Relaxed point defects in In2SiO5 (C2/c)

Each is one defect in a periodic cell, named by the atoms that it adds and removes. Nearby atoms may have rearranged, and its site needn't be the most stable one. Unless it was free, the lattice is the bulk crystal's, which may come from another functional.

One interstitial In atom (In25O60Si12, charge +3), loosely relaxed in r2SCAN+rVV10:
97
Lattice="-5.2587 0 8.8115 -6.8821 9.82 0.033 -6.8821 -9.82 0.033" pbc="T T T"
In -7.578 -1.444 0.073
In -7.566 4.947 0.155
O -3.042 -0.541 0.598
O -9.984 2.739 0.641
O -10.001 -3.83 0.806
O -7.594 0.619 1.022
O -7.588 7.069 1.019
O -7.717 -5.644 1.054
O -9.434 -1.333 1.168
O -2.447 1.849 1.246
O -6.389 3.531 1.236
O -9.429 5.169 1.221
O -6.602 -2.907 1.294
In -2.758 -2.531 1.334
O -13.451 0.135 1.268
In -9.917 -6 1.377
In -9.686 0.794 1.424
O -5.061 -5.507 1.575
Si -10.428 -2.506 1.678
Si -3.414 0.59 1.702
O -4.968 1.064 1.707
Si -10.355 3.923 1.681
O -11.965 -2.137 1.781
In -8.192 -3.946 2.247
O -4.42 -2.128 2.669
O -11.421 1.072 2.746
Si -5.954 -2.507 2.776
Si -12.973 0.586 2.752
Si -6.026 3.924 2.773
O -11.318 -5.508 2.885
In -6.703 0.792 3.031
In -6.464 -6.009 3.076
In -13.625 -2.534 3.118
O -9.786 -2.895 3.163
O -2.935 0.142 3.186
O -13.943 1.843 3.208
O -9.986 3.526 3.215
O -6.954 5.168 3.233
O -6.96 -1.34 3.277
O -8.666 -5.653 3.428
O -8.795 0.618 3.437
O -8.797 7.071 3.432
O -6.374 -3.832 3.654
O -6.402 2.738 3.809
O -13.332 -0.549 3.854
In -8.819 4.948 4.296
In -8.777 -8.335 4.427
In -8.81 -1.438 4.387
In -10.247 1.653 4.535
In -10.192 8.109 4.551
In -10.191 -5.032 4.73
O -5.729 0.567 5.002
O -12.578 -2.709 5.071
O -12.657 3.867 5.105
O -10.219 -7.137 5.374
O -10.256 -0.458 5.439
O -10.265 5.993 5.398
O -5.229 -1.912 5.502
O -9.116 -3.409 5.597
O -12.087 1.433 5.623
O -9.14 3.103 5.618
O -16.11 -0.239 5.739
O -12.052 -5.157 5.794
In -12.31 -0.702 5.794
In -5.435 2.525 5.762
In -12.317 5.822 5.857
Si -6.076 -0.628 6.04
O -7.658 -0.973 6.143
O -7.669 5.566 6.081
Si -12.98 -3.849 6.156
O -14.557 2.236 6.154
Si -12.989 2.667 6.165
Si -8.667 -3.848 7.11
O -13.986 -0.97 7.129
O -7.096 2.217 7.108
Si -8.66 2.666 7.102
Si -15.568 -0.625 7.224
O -13.978 5.563 7.181
In -9.326 5.823 7.405
O -9.603 -5.152 7.471
In -9.336 -0.698 7.476
O -5.524 -0.242 7.521
In -16.222 2.526 7.506
O -9.566 1.438 7.647
O -12.534 -3.411 7.67
O -12.51 3.101 7.65
O -16.419 -1.911 7.752
O -11.391 -0.464 7.834
O -11.439 -7.129 7.904
O -11.379 5.99 7.863
O -9.064 -2.707 8.196
O -8.975 3.872 8.158
O -15.923 0.568 8.262
In -11.458 -5.023 8.554
In -11.402 1.651 8.733
In -11.448 8.106 8.714
In -12.875 -8.348 8.838

One interstitial In atom (In25O60Si12, charge +1), loosely relaxed in r2SCAN+rVV10:
97
Lattice="-5.2587 0 8.8115 -6.8821 9.82 0.033 -6.8821 -9.82 0.033" pbc="T T T"
In -7.6 -8.18 0.119
In -7.556 -1.565 0.169
In -7.571 4.92 0.153
O -3.112 -0.57 0.617
O -9.912 2.707 0.632
O -10.289 -3.863 0.782
O -7.712 -5.84 1.004
O -7.603 0.533 1.027
O -7.622 7.063 0.999
O -6.2 -2.953 1.171
O -9.497 -1.413 1.242
O -2.512 1.84 1.245
O -9.437 5.149 1.237
O -13.461 0.184 1.261
O -6.463 3.472 1.255
In -9.912 -5.978 1.37
In -2.771 -2.543 1.358
In -9.685 0.732 1.415
O -5.038 -5.634 1.582
Si -10.556 -2.557 1.738
O -12.063 -2.043 1.714
Si -3.444 0.572 1.717
O -5.002 1.047 1.725
Si -10.322 3.866 1.687
In -8.198 -3.9 2.236
Si -5.837 -2.558 2.728
O -4.329 -2.046 2.748
Si -12.946 0.572 2.749
O -11.388 1.045 2.741
Si -6.068 3.866 2.78
O -11.352 -5.636 2.886
In -6.48 -5.976 3.098
In -13.619 -2.542 3.108
In -6.705 0.732 3.05
O -6.892 -1.411 3.224
O -2.93 0.182 3.204
O -13.877 1.84 3.222
O -9.926 3.472 3.212
O -6.952 5.15 3.229
O -10.202 -2.948 3.297
O -8.789 0.535 3.439
O -8.681 -5.845 3.466
O -8.768 7.063 3.466
O -6.101 -3.864 3.686
O -13.279 -0.569 3.848
O -6.482 2.708 3.834
In -8.791 -8.182 4.347
In -8.836 -1.567 4.295
In -8.82 4.922 4.314
In -10.235 1.576 4.544
In -10.137 8.143 4.607
In -10.235 -4.997 4.654
O -5.727 0.56 5.009
O -12.696 -2.72 5.13
O -12.584 3.821 5.115
O -10.245 -7.115 5.398
O -10.257 -0.548 5.419
O -10.232 5.988 5.419
O -9.058 -3.48 5.568
O -5.161 -1.882 5.624
O -9.161 3.047 5.616
O -16.011 -0.179 5.717
O -12.08 1.38 5.653
O -12.063 -5.155 5.774
In -12.322 -0.744 5.834
In -5.443 2.523 5.786
In -12.285 5.816 5.829
O -7.667 -1.013 6.065
Si -6.093 -0.618 6.061
O -14.547 2.268 6.143
O -7.696 5.463 6.13
Si -13.025 -3.898 6.189
Si -12.967 2.641 6.169
Si -8.624 -3.897 7.089
O -7.104 2.266 7.135
Si -8.684 2.642 7.11
O -13.952 5.464 7.149
O -13.983 -1.012 7.212
Si -15.557 -0.619 7.215
In -9.328 -0.743 7.443
In -9.363 5.816 7.446
O -9.588 -5.154 7.501
In -16.209 2.522 7.493
O -5.639 -0.179 7.559
O -9.572 1.381 7.626
O -12.59 -3.48 7.709
O -16.489 -1.883 7.651
O -12.49 3.046 7.663
O -11.406 -7.112 7.881
O -11.392 -0.549 7.858
O -11.418 5.988 7.857
O -8.954 -2.72 8.148
O -9.066 3.821 8.165
O -15.925 0.558 8.267
In -11.414 -4.996 8.627
In -11.416 1.575 8.734
In -11.512 8.145 8.668

One interstitial In atom (In25O60Si12, charge +2, atomic moments summing to 0.7 μB), loosely relaxed in r2SCAN+rVV10:
97
Lattice="-5.2587 0 8.8115 -6.8821 9.82 0.033 -6.8821 -9.82 0.033" pbc="T T T"
In -7.606 -8.304 0.051
In -7.576 -1.457 0.083
In -7.564 4.949 0.155
O -3.058 -0.549 0.599
O -9.971 2.738 0.639
O -10.04 -3.826 0.781
O -7.725 -5.674 1.034
O -7.597 0.608 1.021
O -7.594 7.073 1.012
O -9.448 -1.34 1.179
O -2.458 1.843 1.248
O -6.401 3.521 1.239
O -9.423 5.168 1.228
O -6.555 -2.924 1.286
In -2.759 -2.533 1.339
O -13.448 0.137 1.268
In -9.928 -6.003 1.373
In -9.687 0.789 1.423
O -5.052 -5.513 1.573
Si -10.447 -2.515 1.68
Si -3.42 0.583 1.703
O -4.974 1.06 1.706
Si -10.347 3.918 1.681
O -11.983 -2.133 1.766
In -8.193 -3.958 2.242
O -4.403 -2.128 2.685
O -11.414 1.065 2.748
Si -5.937 -2.516 2.774
Si -12.967 0.581 2.752
Si -6.035 3.919 2.773
O -11.33 -5.512 2.885
In -6.7 0.788 3.032
In -6.454 -6.01 3.082
In -13.625 -2.534 3.114
O -9.833 -2.917 3.17
O -2.94 0.141 3.187
O -13.931 1.838 3.207
O -9.977 3.518 3.213
O -6.961 5.167 3.227
O -6.944 -1.344 3.271
O -8.659 -5.681 3.439
O -8.791 0.608 3.435
O -8.791 7.074 3.44
O -6.341 -3.828 3.674
O -6.415 2.737 3.813
O -13.32 -0.554 3.854
In -8.821 4.949 4.299
In -8.785 -8.297 4.404
In -8.812 -1.453 4.375
In -10.243 1.64 4.538
In -10.181 8.121 4.562
In -10.197 -5.025 4.721
O -5.726 0.573 5.001
O -12.588 -2.709 5.074
O -12.639 3.865 5.112
O -10.226 -7.127 5.376
O -10.257 -0.47 5.435
O -10.26 5.998 5.401
O -5.21 -1.895 5.535
O -9.107 -3.404 5.594
O -12.082 1.429 5.635
O -9.141 3.101 5.614
O -16.095 -0.213 5.731
O -12.058 -5.153 5.794
In -12.312 -0.705 5.801
In -5.437 2.53 5.769
In -12.315 5.833 5.852
Si -6.076 -0.613 6.047
O -7.656 -0.969 6.131
O -7.673 5.564 6.085
Si -12.985 -3.849 6.16
O -14.552 2.243 6.152
Si -12.984 2.667 6.168
Si -8.661 -3.848 7.106
O -13.989 -0.967 7.138
O -7.098 2.231 7.112
Si -8.664 2.666 7.099
Si -15.569 -0.611 7.218
O -13.974 5.561 7.178
In -9.329 5.834 7.413
O -9.595 -5.15 7.469
In -9.333 -0.704 7.467
O -5.543 -0.213 7.531
In -16.216 2.531 7.499
O -9.57 1.432 7.634
O -12.541 -3.407 7.672
O -16.437 -1.894 7.725
O -12.508 3.1 7.654
O -11.389 -0.473 7.836
O -11.428 -7.122 7.898
O -11.384 5.996 7.862
O -9.055 -2.708 8.193
O -8.997 3.868 8.153
O -15.924 0.574 8.264
In -11.451 -5.019 8.557
In -11.405 1.639 8.73
In -11.463 8.12 8.702

O in place of one Si atom (In24O61Si11, charge +2), loosely relaxed in r2SCAN+rVV10:
96
Lattice="-5.2587 0 8.8115 -6.8821 9.82 0.033 -6.8821 -9.82 0.033" pbc="T T T"
In -7.621 -8.251 0.107
In -7.523 4.86 0.105
In -7.624 -1.572 0.158
O -3.144 -0.592 0.648
O -9.993 -3.855 0.672
O -9.796 2.85 0.781
O -7.564 -6.104 0.939
O -7.627 0.58 1.02
O -7.684 6.969 1.012
O -2.566 1.853 1.188
O -6.477 3.447 1.241
O -9.428 -1.415 1.281
O -13.388 0.153 1.276
In -9.677 -5.846 1.361
O -5.528 -4.365 1.409
In -2.854 -2.559 1.417
O -9.293 5.032 1.428
O -6.473 -3.2 1.466
In -9.662 0.736 1.53
Si -10.359 -2.684 1.739
O -11.939 -2.292 1.739
Si -3.472 0.6 1.702
O -5.041 1.013 1.693
O -10.166 3.884 1.712
Si -6.025 3.892 2.737
O -11.339 -5.512 2.771
O -4.459 -2.179 2.836
Si -12.92 0.612 2.77
O -11.339 1.009 2.803
In -6.73 -5.737 2.992
Si -5.998 -2.614 2.959
In -6.71 0.739 3.046
O -9.811 3.469 3.04
In -13.588 -2.548 3.095
O -7.027 -1.393 3.138
O -9.889 -3.096 3.242
O -2.967 0.208 3.201
O -13.798 1.924 3.194
O -6.926 5.145 3.262
O -8.763 -5.953 3.382
O -8.764 0.531 3.523
O -8.775 7.132 3.464
O -13.297 -0.558 3.838
O -6.361 2.707 3.794
O -6.425 -3.805 3.952
In -8.783 -8.096 4.237
In -8.821 -1.665 4.35
In -8.796 4.997 4.293
In -10.217 -4.949 4.538
In -10.161 8.204 4.624
In -10.223 1.428 4.68
O -5.781 0.518 5.033
O -12.541 3.811 4.996
O -12.623 -2.738 5.093
O -10.252 -7.067 5.332
O -10.214 6.008 5.425
O -10.278 -0.649 5.452
O -9.165 3.079 5.524
O -5.176 -1.9 5.616
O -9.161 -3.528 5.69
O -12.09 1.34 5.672
In -5.432 2.492 5.732
In -12.351 -0.768 5.836
O -16.073 -0.09 5.767
O -12.016 -5.148 5.904
In -12.264 5.773 5.865
O -7.685 -1.088 6.099
Si -6.116 -0.662 6.098
O -14.531 2.312 6.051
Si -12.945 2.665 6.077
O -7.67 5.528 6.123
Si -12.997 -3.858 6.197
O -7.105 2.264 7.084
Si -8.683 2.669 7.052
Si -8.65 -3.958 7.173
O -14.004 -1.038 7.174
Si -15.556 -0.554 7.242
O -13.96 5.448 7.19
In -16.187 2.51 7.362
In -9.336 -0.788 7.481
O -9.606 1.38 7.483
In -9.313 5.858 7.467
O -5.685 -0.258 7.613
O -12.467 3.058 7.588
O -9.528 -5.25 7.659
O -12.562 -3.419 7.726
O -16.491 -1.798 7.722
O -11.364 -7.292 7.795
O -11.395 -0.594 7.917
O -11.377 5.998 7.872
O -9.029 3.83 8.136
O -8.985 -2.78 8.243
O -15.738 0.682 8.305
In -11.55 -5.194 8.355
In -11.414 1.578 8.707
In -11.494 8.091 8.75

O in place of one Si atom (In24O61Si11, charge -2), loosely relaxed in r2SCAN+rVV10:
96
Lattice="-5.2587 0 8.8115 -6.8821 9.82 0.033 -6.8821 -9.82 0.033" pbc="T T T"
In -7.541 -8.145 0.132
In -7.586 -1.607 0.139
O -9.354 2.718 0.234
In -7.98 4.481 0.215
O -10.01 -3.823 0.617
O -3.144 -0.57 0.635
O -7.604 -5.969 1.006
O -7.497 0.478 1.014
O -7.623 7.393 1.115
O -9.401 -1.357 1.245
O -2.511 1.888 1.168
O -6.504 -3.063 1.281
O -13.361 0.246 1.259
In -9.573 0.919 1.332
O -6.488 3.389 1.274
In -9.68 -5.795 1.358
In -2.781 -2.57 1.41
Si -10.316 -2.633 1.687
O -11.884 -2.239 1.738
Si -3.411 0.629 1.681
O -4.974 1.064 1.688
O -9.229 5.245 1.69
O -5.069 -5.222 1.917
O -11.124 3.408 2.138
O -11.327 -5.472 2.73
O -11.262 0.854 2.736
Si -6.014 3.908 2.738
Si -6.037 -2.637 2.79
O -4.476 -2.189 2.782
Si -12.869 0.625 2.752
In -6.634 0.761 3.045
In -6.763 -5.759 3.106
In -13.591 -2.513 3.068
O -9.806 -3.081 3.177
O -6.943 -1.351 3.224
O -2.945 0.247 3.187
O -13.767 1.912 3.234
O -6.912 5.156 3.252
O -8.806 -6.004 3.435
O -8.701 0.654 3.415
O -10.521 3.474 3.446
O -8.75 7.227 3.566
O -13.273 -0.531 3.828
O -6.255 2.708 3.808
O -6.446 -3.762 3.883
In -9.016 5.056 3.896
In -8.759 -8.153 4.342
In -8.79 -1.573 4.26
In -10.221 -4.928 4.541
In -10.21 1.536 4.536
In -10.245 8.159 4.616
O -5.668 0.547 5.042
O -12.635 -2.711 5.082
O -12.807 3.861 5.12
O -10.233 -0.583 5.368
O -10.315 5.929 5.35
O -10.167 -7.055 5.455
O -9.1 3.051 5.528
O -9.158 -3.462 5.646
O -12.048 1.363 5.574
O -12.055 -5.138 5.68
O -5.191 -1.904 5.698
O -16.091 -0.167 5.722
In -12.324 -0.751 5.802
In -5.347 2.545 5.806
In -12.344 5.772 5.939
O -7.726 5.533 6.042
Si -13.043 -3.903 6.121
O -7.662 -0.984 6.072
Si -6.081 -0.605 6.112
Si -12.955 2.599 6.108
O -14.498 2.106 6.154
Si -8.635 2.655 7.034
O -7.057 2.248 7.089
Si -8.721 -3.887 7.153
O -14.01 -0.972 7.185
Si -15.599 -0.606 7.213
O -14.066 5.429 7.225
In -9.313 -0.736 7.436
In -9.422 5.753 7.369
O -9.553 1.383 7.525
O -12.309 3.028 7.531
O -9.664 -5.111 7.64
O -12.558 -3.48 7.636
O -16.497 -1.918 7.61
O -5.629 -0.181 7.608
In -16.104 2.583 7.578
O -11.39 -0.594 7.809
O -11.34 -7.099 7.893
O -11.503 5.885 7.95
O -8.978 3.808 8.131
O -9.015 -2.694 8.201
O -16.004 0.531 8.297
In -11.437 -4.92 8.749
In -11.375 1.573 8.709
In -11.436 8.094 8.712

O in place of one Si atom (In24O61Si11, charge -4), loosely relaxed in r2SCAN+rVV10:
96
Lattice="-5.2587 0 8.8115 -6.8821 9.82 0.033 -6.8821 -9.82 0.033" pbc="T T T"
In -7.443 -8.157 0.087
In -6.09 -4.492 0.114
In -7.737 -1.341 0.18
O -9.389 2.75 0.239
In -8.035 4.41 0.207
O -9.96 -3.779 0.625
O -3.148 -0.561 0.606
O -7.364 -6 0.851
O -7.584 0.639 1.073
O -2.44 1.906 1.139
O -6.46 3.412 1.235
O -7.726 7.474 1.158
In -9.481 -5.741 1.316
O -6.905 -2.806 1.292
O -9.551 -1.253 1.302
O -13.293 0.235 1.27
In -2.887 -2.586 1.447
In -9.702 1.089 1.495
Si -3.369 0.657 1.647
O -9.299 5.221 1.639
Si -10.354 -2.608 1.701
O -11.957 -2.368 1.733
O -4.94 1.076 1.679
O -5.226 -4.25 2.029
O -11.415 3.054 2.248
O -11.289 -5.512 2.678
Si -6.007 -2.811 2.719
Si -5.985 3.892 2.715
O -4.533 -1.985 2.753
Si -12.862 0.54 2.798
O -11.244 0.529 2.907
In -6.372 -5.813 2.993
In -13.679 -2.576 3.083
In -6.604 0.667 3.062
O -9.852 -3.057 3.196
O -2.885 0.286 3.154
O -10.304 3.088 3.219
O -6.962 5.085 3.237
O -8.594 -5.901 3.297
O -6.867 -1.404 3.312
O -13.727 1.861 3.256
O -8.663 0.583 3.525
O -8.839 7.153 3.6
O -6.214 2.656 3.755
In -9.187 4.939 3.787
O -13.393 -0.586 3.858
O -6.555 -3.733 4.013
In -8.692 -8.059 4.257
In -8.718 -1.621 4.267
In -10.147 -4.938 4.435
In -10.183 1.441 4.64
In -10.282 8.247 4.565
O -12.655 -2.751 5.015
O -5.658 0.516 5.077
O -12.631 3.813 5.097
O -10.112 -6.964 5.289
O -10.34 5.812 5.345
O -10.226 -0.695 5.44
O -9.094 3.05 5.538
O -12.039 -5.153 5.612
O -12.067 1.293 5.61
O -9.196 -3.508 5.67
O -16.141 -0.118 5.741
In -5.3 2.541 5.737
O -5.128 -1.904 5.756
In -12.336 -0.827 5.804
In -12.39 5.783 5.92
Si -12.989 -3.922 6.115
O -7.65 -1.049 6.12
Si -6.076 -0.637 6.143
O -14.493 2.19 6.127
Si -12.921 2.585 6.093
O -7.669 5.546 6.16
Si -8.596 2.674 7.038
O -7.027 2.267 7.072
Si -8.785 -3.939 7.172
O -14.047 -0.951 7.153
Si -15.642 -0.581 7.223
O -14.118 5.392 7.241
In -9.425 5.755 7.347
O -12.402 -3.345 7.527
In -9.341 -0.749 7.453
O -9.527 1.399 7.517
O -12.317 3.02 7.532
O -11.258 -7.455 7.65
O -16.514 -1.906 7.625
In -16.102 2.574 7.562
O -9.735 -5.146 7.702
O -5.683 -0.25 7.659
O -11.425 -0.485 7.854
O -11.524 5.9 7.943
O -8.935 3.822 8.15
O -9.113 -2.734 8.219
O -15.942 0.549 8.334
In -11.349 1.606 8.739
In -11.479 8.038 8.735

O in place of one Si atom (In24O61Si11, charge +1, atomic moments summing to 0.9 μB), loosely relaxed in r2SCAN+rVV10:
96
Lattice="-5.2587 0 8.8115 -6.8821 9.82 0.033 -6.8821 -9.82 0.033" pbc="T T T"
In -7.608 -8.251 0.105
In -7.605 -1.581 0.127
In -7.608 4.935 0.218
O -10.009 -3.866 0.654
O -3.128 -0.59 0.651
O -7.553 -6.1 0.925
O -9.973 2.744 0.891
O -7.614 0.568 1.013
O -7.608 7.108 1.031
O -2.552 1.857 1.181
O -6.469 3.47 1.237
In -9.659 -5.844 1.35
O -9.387 -1.441 1.255
O -13.385 0.171 1.278
O -5.55 -4.327 1.377
In -2.828 -2.567 1.41
O -6.509 -3.151 1.46
In -9.658 0.694 1.522
O -9.22 5.211 1.629
Si -10.329 -2.694 1.728
O -11.889 -2.244 1.75
Si -3.466 0.608 1.697
O -5.038 1.017 1.68
O -10.56 3.569 1.884
Si -6.004 3.9 2.731
O -11.31 -5.525 2.768
O -4.455 -2.154 2.824
Si -12.924 0.606 2.777
O -11.33 0.884 2.822
In -6.696 -5.729 2.975
Si -5.985 -2.607 2.958
In -6.705 0.744 3.04
In -13.57 -2.52 3.091
O -9.844 -3.105 3.227
O -7.005 -1.387 3.18
O -2.979 0.241 3.202
O -13.768 1.94 3.198
O -9.984 3.301 3.151
O -6.881 5.166 3.255
O -8.738 -5.951 3.379
O -8.75 0.516 3.516
O -8.742 7.202 3.495
O -6.334 2.707 3.784
O -6.396 -3.809 3.943
O -13.344 -0.534 3.863
In -8.885 5.015 4.064
In -8.767 -8.092 4.246
In -8.815 -1.645 4.351
In -10.202 -4.954 4.535
In -10.219 1.486 4.63
In -10.17 8.201 4.622
O -5.76 0.517 5.028
O -12.601 3.818 5.029
O -12.574 -2.731 5.078
O -10.229 -7.05 5.346
O -10.259 -0.618 5.446
O -10.241 5.962 5.359
O -9.131 3.073 5.53
O -5.175 -1.909 5.618
O -9.155 -3.535 5.687
O -16.071 -0.091 5.745
O -12.066 1.362 5.691
In -5.412 2.49 5.725
In -12.328 -0.751 5.82
O -12.021 -5.149 5.898
In -12.27 5.759 5.896
O -7.695 5.553 6.026
O -7.671 -1.077 6.11
Si -6.1 -0.658 6.097
O -14.538 2.27 6.081
Si -12.958 2.658 6.106
Si -13.023 -3.857 6.154
Si -8.662 2.657 7.041
O -13.989 -1.045 7.14
O -7.086 2.234 7.08
Si -8.662 -3.942 7.183
Si -15.543 -0.58 7.203
O -13.966 5.492 7.231
In -16.173 2.5 7.424
In -9.318 5.81 7.393
In -9.329 -0.764 7.479
O -9.599 1.39 7.51
O -5.639 -0.245 7.6
O -12.516 3.072 7.619
O -9.519 -5.249 7.669
O -12.603 -3.434 7.7
O -16.472 -1.842 7.656
O -11.357 -7.279 7.791
O -11.392 -0.587 7.899
O -11.38 5.964 7.891
O -8.979 3.827 8.123
O -9.024 -2.754 8.225
In -11.552 -5.185 8.33
O -15.751 0.622 8.29
In -11.422 1.607 8.706
In -11.429 8.108 8.734

O in place of one Si atom (In24O61Si11, charge -1, atomic moments summing to 0.9 μB), loosely relaxed in r2SCAN+rVV10:
96
Lattice="-5.2587 0 8.8115 -6.8821 9.82 0.033 -6.8821 -9.82 0.033" pbc="T T T"
In -7.561 -8.165 0.129
In -7.584 -1.602 0.147
In -7.81 4.733 0.241
O -9.491 2.814 0.395
O -10.013 -3.825 0.618
O -3.107 -0.568 0.638
O -7.585 -5.961 1.034
O -7.543 0.528 1.001
O -7.603 7.21 1.044
O -9.403 -1.366 1.248
O -2.525 1.896 1.162
O -6.475 -3.083 1.254
O -13.402 0.21 1.279
O -6.467 3.431 1.259
In -9.678 -5.793 1.361
In -2.783 -2.579 1.412
In -9.606 0.871 1.381
Si -10.32 -2.639 1.692
O -11.89 -2.237 1.733
Si -3.417 0.631 1.679
O -4.989 1.043 1.669
O -9.225 5.213 1.706
O -4.993 -5.287 1.889
O -11.169 3.314 2.143
O -11.318 -5.473 2.74
Si -6.002 3.907 2.738
Si -6.029 -2.641 2.764
O -4.469 -2.191 2.767
Si -12.896 0.607 2.768
O -11.287 0.829 2.76
In -6.651 0.753 3.037
In -6.77 -5.762 3.107
In -13.576 -2.519 3.066
O -9.82 -3.083 3.186
O -6.954 -1.367 3.189
O -2.961 0.259 3.19
O -13.772 1.909 3.244
O -6.9 5.158 3.254
O -8.807 -6.008 3.446
O -8.718 0.626 3.437
O -10.458 3.401 3.364
O -8.738 7.251 3.523
O -6.422 -3.783 3.848
O -6.267 2.701 3.792
O -13.296 -0.541 3.85
In -8.977 5.06 3.926
In -8.771 -8.144 4.346
In -8.79 -1.59 4.275
In -10.222 -4.928 4.549
In -10.22 1.498 4.584
In -10.231 8.179 4.594
O -5.682 0.543 5.034
O -12.617 -2.716 5.072
O -12.752 3.852 5.11
O -10.296 5.947 5.325
O -10.241 -0.594 5.388
O -10.189 -7.059 5.459
O -9.109 3.074 5.503
O -12.064 1.37 5.629
O -12.056 -5.145 5.692
O -9.143 -3.469 5.65
O -5.185 -1.902 5.676
O -16.084 -0.154 5.724
In -12.328 -0.756 5.82
In -5.37 2.538 5.793
In -12.328 5.783 5.901
O -7.726 5.537 6.004
Si -13.04 -3.902 6.107
O -7.663 -0.995 6.073
Si -6.083 -0.612 6.103
Si -12.971 2.622 6.133
O -14.526 2.164 6.17
Si -8.643 2.672 7.017
O -7.069 2.249 7.08
Si -8.703 -3.888 7.158
O -14.002 -0.98 7.185
Si -15.584 -0.594 7.212
O -14.042 5.441 7.223
In -9.384 5.778 7.358
In -9.31 -0.731 7.45
O -9.573 1.4 7.493
O -9.658 -5.108 7.647
O -12.587 -3.477 7.629
O -16.491 -1.893 7.626
O -5.628 -0.191 7.603
In -16.144 2.595 7.565
O -12.415 3.044 7.597
O -11.383 -0.587 7.839
O -11.362 -7.103 7.902
O -11.461 5.897 7.905
O -8.975 3.822 8.117
O -8.997 -2.696 8.209
O -15.943 0.568 8.293
In -11.463 -4.924 8.711
In -11.381 1.594 8.706
In -11.44 8.1 8.71

O in place of one Si atom (In24O61Si11, charge -3, atomic moments summing to 0.9 μB), loosely relaxed in r2SCAN+rVV10:
96
Lattice="-5.2587 0 8.8115 -6.8821 9.82 0.033 -6.8821 -9.82 0.033" pbc="T T T"
In -7.464 -8.167 0.083
In -6.138 -4.513 0.105
In -7.719 -1.383 0.119
O -9.453 2.792 0.316
In -8.036 4.464 0.283
O -9.981 -3.788 0.608
O -3.119 -0.595 0.617
O -7.408 -5.997 0.872
O -7.549 0.603 1.02
O -2.452 1.893 1.108
O -7.716 7.283 1.107
O -6.458 3.416 1.237
In -9.522 -5.762 1.301
O -6.889 -2.806 1.28
O -9.526 -1.274 1.275
O -13.34 0.198 1.28
In -9.64 0.989 1.426
In -2.879 -2.648 1.486
Si -3.363 0.639 1.635
O -4.933 1.065 1.64
Si -10.348 -2.613 1.69
O -11.947 -2.334 1.719
O -9.286 5.149 1.834
O -5.279 -4.306 2.047
O -11.376 3.095 2.377
O -11.263 -5.532 2.666
Si -6.014 -2.81 2.718
Si -5.96 3.885 2.711
O -4.518 -2.034 2.761
Si -12.865 0.559 2.783
O -11.244 0.621 2.856
In -6.524 -5.736 3.035
In -6.582 0.675 3.034
In -13.64 -2.545 3.062
O -9.846 -3.072 3.182
O -2.893 0.296 3.152
O -13.698 1.906 3.224
O -8.647 -5.929 3.314
O -6.848 -1.389 3.295
O -10.45 3.212 3.324
O -6.876 5.115 3.254
O -8.652 0.605 3.454
O -8.783 7.227 3.617
O -6.197 2.655 3.754
O -13.371 -0.554 3.861
O -6.61 -3.694 4.025
In -8.987 5.04 3.995
In -8.69 -8.079 4.269
In -8.677 -1.679 4.27
In -10.165 -4.94 4.451
In -10.132 1.381 4.645
In -10.291 8.246 4.577
O -12.64 -2.738 5.015
O -5.65 0.514 5.072
O -12.668 3.842 5.095
O -10.097 -6.966 5.328
O -10.201 -0.708 5.397
O -10.342 5.879 5.367
O -9.084 3.063 5.483
O -12.04 -5.154 5.616
O -12.031 1.326 5.589
O -9.194 -3.516 5.687
O -16.156 -0.102 5.734
In -5.281 2.53 5.748
O -5.144 -1.906 5.763
In -12.318 -0.805 5.786
In -12.401 5.789 5.94
O -7.709 5.529 6.033
Si -13.01 -3.925 6.079
O -7.654 -1.041 6.114
Si -6.08 -0.631 6.14
O -14.478 2.164 6.122
Si -12.914 2.597 6.09
O -7.028 2.266 7.04
Si -8.591 2.68 6.996
O -14.048 -0.951 7.119
Si -8.794 -3.944 7.196
Si -15.64 -0.576 7.204
O -14.127 5.389 7.29
In -9.429 5.775 7.366
O -12.521 -3.387 7.542
In -9.321 -0.761 7.459
O -9.531 1.403 7.452
O -12.343 3.029 7.54
O -16.517 -1.894 7.622
In -16.096 2.582 7.555
O -11.263 -7.43 7.691
O -9.758 -5.146 7.719
O -5.694 -0.251 7.662
O -11.406 -0.508 7.807
O -11.52 5.887 7.942
O -8.93 3.828 8.105
O -9.124 -2.749 8.254
O -15.928 0.557 8.316
In -11.343 1.613 8.706
In -11.504 8.021 8.719
